Relaxed point defects in Mn5V3Si16 (I4/mmm)

Each is one defect in a periodic cell, named by the atoms that it adds and removes. Nearby atoms may have rearranged, and its site needn't be the most stable one. Unless it was free, the lattice is the bulk crystal's, which may come from another functional.

As in place of one V atom (AsMn20Si64V11), relaxed in r2SCAN:
96
Lattice="6.2743 -6.0723 0 12.5485 0 0 25.0971 0 14.9128" pbc="T T T"
V 6.271 -3.039 -0.001
V 3.137 -0.003 0
Si 7.836 -4.559 1.228
Si 10.985 -4.563 1.227
Si 14.099 -4.565 1.224
Si 17.255 -4.561 1.227
Si 4.708 -1.52 1.228
Si 7.828 -1.517 1.226
Si 10.984 -1.515 1.227
Si 14.108 -1.518 1.229
Si 9.406 -3.039 2.494
Si 12.543 -3.049 2.499
Si 15.674 -3.045 2.496
Si 18.817 -3.036 2.503
Si 6.265 -0.007 2.522
Si 9.39 -0.004 2.494
Si 12.547 0 2.499
Si 15.69 -0.005 2.504
Mn 14.097 -4.568 3.714
Mn 17.227 -4.555 3.709
Mn 23.524 -4.565 3.72
Mn 20.404 -4.545 3.723
Mn 10.969 -1.523 3.697
Mn 14.117 -1.538 3.72
Mn 17.248 -1.529 3.726
Mn 20.373 -1.524 3.719
Si 12.53 -0.007 4.846
Si 15.679 -3.06 4.887
Si 18.8 -3.072 4.922
Si 12.526 -3.039 4.918
Si 22.021 -2.967 4.88
Si 9.382 -0.018 4.906
Si 15.668 -0.022 4.918
Si 18.803 -0.016 4.921
Si 20.551 -4.402 6.131
Si 17.172 -4.559 6.185
Si 23.517 -4.556 6.208
Si 26.649 -4.567 6.2
Si 14.155 -1.616 6.186
Si 17.236 -1.543 6.216
Si 20.381 -1.527 6.207
Si 23.553 -1.472 6.212
V 25.09 -3.042 7.45
Mn 28.231 -3.05 7.448
V 21.936 -0.007 7.45
V 21.895 -6.07 7.461
V 18.827 -3.111 7.459
Mn 21.965 -3.029 7.453
V 18.802 -0.02 7.457
As 19.125 -5.822 7.632
Si 26.653 -4.565 8.704
Si 23.524 -4.55 8.702
Si 29.67 -4.497 8.701
Si 26.759 -1.667 8.714
Si 17.242 -1.537 8.693
Si 20.389 -1.52 8.702
Si 23.493 -1.537 8.651
Si 20.596 -4.356 8.812
Si 28.235 -3.058 10.047
Si 31.358 -3.057 10
Si 25.082 -3.016 9.976
Si 18.811 -0.009 9.988
Si 21.956 -0.014 9.986
Si 28.232 -0.017 10.003
Si 31.423 -6.036 10.116
Si 22.035 -2.951 10.06
Mn 26.651 -4.564 11.191
Mn 29.795 -4.562 11.181
Mn 36.082 -4.555 11.189
Mn 32.979 -4.517 11.21
Mn 23.551 -1.489 11.18
Mn 26.672 -1.533 11.185
Mn 29.802 -1.529 11.184
Mn 32.931 -1.515 11.191
Si 28.222 -6.07 12.405
Si 31.386 -6.063 12.444
Si 34.522 -6.071 12.413
Si 25.099 -3.045 12.404
Si 28.228 -3.046 12.422
Si 31.374 -3.029 12.413
Si 34.517 -3.025 12.429
Si 31.366 -0.004 12.386
Si 29.804 -4.557 13.685
Si 36.088 -4.561 13.685
Si 39.198 -4.565 13.683
Si 32.945 -4.548 13.689
Si 26.664 -1.521 13.685
Si 29.809 -1.517 13.685
Si 32.927 -1.511 13.685
Si 36.086 -1.51 13.684
Mn 31.375 -6.071 14.91
V 34.511 -3.034 14.911
V 37.643 -3.037 14.909
V 40.778 -3.041 14.91
Mn 31.364 -0.005 14.91
V 34.504 -0.002 14.909

As in place of one Mn atom (AsMn19Si64V12, net moment 1.1 μB), relaxed in r2SCAN:
96
Lattice="6.2743 -6.0723 0 12.5485 0 0 25.0971 0 14.9128" pbc="T T T"
V 9.39 -3.057 0.024
V 6.26 -3.05 0.002
V 3.118 -0.012 0.01
Si 7.747 -4.642 1.163
Si 10.961 -4.576 1.241
Si 14.091 -4.574 1.212
Si 17.239 -4.586 1.204
Si 14.083 -1.553 1.209
Si 4.706 -1.522 1.201
Si 7.812 -1.524 1.237
Si 11.043 -1.459 1.188
Si 12.539 -6.068 2.534
Si 15.675 -6.063 2.509
Si 12.539 -3.056 2.507
Si 15.672 -3.068 2.498
Si 18.711 -3.003 2.483
Si 9.556 -2.858 2.469
Si 15.707 -0.145 2.492
Si 12.557 -0.006 2.502
Mn 14.112 -4.559 3.727
Mn 17.255 -4.564 3.718
Mn 23.506 -4.567 3.734
Mn 14.108 -1.584 3.719
Mn 7.83 -1.491 3.733
Mn 10.994 -1.494 3.727
Mn 17.25 -1.534 3.72
As 20.666 -4.281 3.909
Si 15.688 -6.051 4.946
Si 25.095 -6.059 4.945
Si 15.678 -3.064 4.92
Si 12.552 -3.048 4.944
Si 12.521 -0.058 4.913
Si 18.707 -2.949 4.95
Si 22.129 -2.839 5.043
Si 15.756 -0.155 4.953
Si 17.26 -4.553 6.22
Si 23.528 -4.551 6.234
Si 26.673 -4.548 6.24
Si 14.124 -1.532 6.22
Si 20.396 -1.496 6.236
Si 17.248 -1.529 6.263
Si 23.594 -1.453 6.278
Si 20.476 -4.48 6.369
V 21.963 -6.071 7.445
V 18.864 -6.038 7.437
V 18.83 -3.035 7.445
V 25.098 -6.071 7.462
V 28.245 -6.06 7.463
Mn 22.008 -2.996 7.496
V 25.106 -3.03 7.464
Mn 28.236 -3.039 7.464
Si 26.673 -4.552 8.698
Si 20.416 -4.536 8.744
Si 23.536 -4.543 8.703
Si 29.798 -4.545 8.693
Si 17.251 -1.523 8.705
Si 20.409 -1.509 8.704
Si 23.541 -1.505 8.711
Si 26.679 -1.525 8.693
Si 25.099 -6.071 9.979
Si 28.238 -6.065 9.978
Si 31.378 -6.067 9.981
Si 21.977 -3.021 10
Si 25.105 -3.035 9.977
Si 28.232 -3.04 9.99
Si 31.369 -3.029 9.979
Si 28.243 -0.006 9.98
Mn 26.662 -4.56 11.181
Mn 29.801 -4.555 11.176
Mn 32.942 -4.553 11.184
Mn 36.073 -4.56 11.187
Mn 23.529 -1.52 11.181
Mn 26.665 -1.521 11.178
Mn 29.8 -1.52 11.182
Mn 32.935 -1.522 11.187
Si 25.087 -3.051 12.387
Si 28.225 -3.044 12.384
Si 31.364 -3.04 12.388
Si 34.499 -3.046 12.392
Si 21.947 -0.012 12.387
Si 25.085 -0.013 12.372
Si 28.228 -0.006 12.39
Si 31.365 -0.006 12.376
Si 29.788 -4.568 13.653
Si 32.918 -4.57 13.659
Si 36.076 -4.57 13.679
Si 39.2 -4.567 13.664
Si 26.647 -1.535 13.656
Si 29.797 -1.524 13.664
Si 32.922 -1.522 13.676
Si 36.063 -1.537 13.656
Mn 25.061 -0.032 14.841
V 28.221 -3.051 14.894
V 37.629 -3.056 14.903
Mn 31.362 -0.009 14.905
V 34.491 -0.015 14.9

As in place of one Si atom (AsMn20Si63V12), relaxed in r2SCAN:
96
Lattice="6.2743 -6.0723 0 12.5485 0 0 25.0971 0 14.9128" pbc="T T T"
V 9.404 -6.067 0.004
V 15.689 -6.071 -0.001
V 6.284 -3.041 0.003
V 9.41 -3.036 0.002
V 12.55 -3.037 0
Mn 6.274 -0.001 -0.001
As 7.844 -4.551 1.229
Si 11.001 -4.558 1.236
Si 14.113 -4.556 1.232
Si 17.255 -4.558 1.236
Si 4.719 -1.51 1.217
Si 7.836 -1.489 1.235
Si 10.992 -1.511 1.222
Si 14.112 -1.534 1.235
Si 12.551 -6.066 2.542
Si 15.689 -6.067 2.522
Si 9.452 -2.989 2.537
Si 12.55 -3.04 2.521
Si 15.69 -3.039 2.52
Si 18.785 -2.986 2.54
Si 15.73 -0.048 2.541
Si 12.516 -0.041 2.556
Mn 14.121 -4.552 3.729
Mn 17.263 -4.552 3.728
Mn 20.395 -4.552 3.74
Mn 23.526 -4.554 3.73
Mn 7.844 -1.519 3.729
Mn 10.982 -1.518 3.735
Mn 14.12 -1.513 3.728
Mn 17.257 -1.517 3.736
Si 15.688 -6.07 4.943
Si 18.83 -6.066 4.949
Si 25.101 -6.07 4.945
Si 12.551 -3.036 4.943
Si 15.688 -3.036 4.925
Si 18.831 -3.04 4.949
Si 21.958 -3.039 4.932
Si 21.958 -6.066 4.95
Si 17.246 -4.548 6.227
Si 20.404 -4.548 6.232
Si 23.522 -4.548 6.227
Si 26.679 -4.548 6.225
Si 14.13 -1.523 6.228
Si 17.247 -1.522 6.226
Si 20.404 -1.52 6.228
Si 23.521 -1.521 6.226
V 21.963 -6.072 7.459
V 25.1 -6.07 7.458
V 28.237 -6.07 7.458
Mn 15.688 -3.035 7.457
V 18.825 -3.034 7.459
Mn 21.963 -3.034 7.459
V 25.1 -3.035 7.457
V 25.099 0 7.459
Si 20.403 -4.548 8.692
Si 23.522 -4.548 8.692
Si 26.678 -4.548 8.692
Si 29.795 -4.548 8.692
Si 17.247 -1.521 8.691
Si 20.404 -1.52 8.692
Si 23.521 -1.522 8.691
Si 26.678 -1.523 8.692
Si 25.1 -6.07 9.974
Si 28.237 -6.07 9.974
Si 31.373 -6.071 9.971
Si 34.511 -6.071 9.971
Si 21.962 -3.035 9.99
Si 25.1 -3.035 9.975
Si 28.236 -3.035 9.992
Si 31.374 -3.035 9.972
Mn 23.531 -4.554 11.186
Mn 26.669 -4.553 11.186
Mn 29.804 -4.552 11.185
Mn 32.943 -4.553 11.176
Mn 20.394 -1.515 11.186
Mn 23.531 -1.518 11.184
Mn 26.668 -1.519 11.185
Mn 29.806 -1.516 11.185
Si 28.236 -6.07 12.393
Si 37.65 -6.068 12.376
Si 25.1 -3.037 12.394
Si 28.235 -3.037 12.395
Si 31.366 -3.027 12.387
Si 34.519 -3.026 12.388
Si 25.093 -0.006 12.368
Si 28.243 -0.007 12.387
Si 32.937 -4.554 13.607
Si 29.814 -4.559 13.678
Si 36.087 -4.557 13.679
Si 39.209 -4.556 13.679
Si 26.657 -1.513 13.678
Si 29.814 -1.511 13.671
Si 32.934 -1.511 13.678
Si 36.091 -1.51 13.673
V 28.241 -3.032 14.911
Mn 37.64 -0.006 14.907
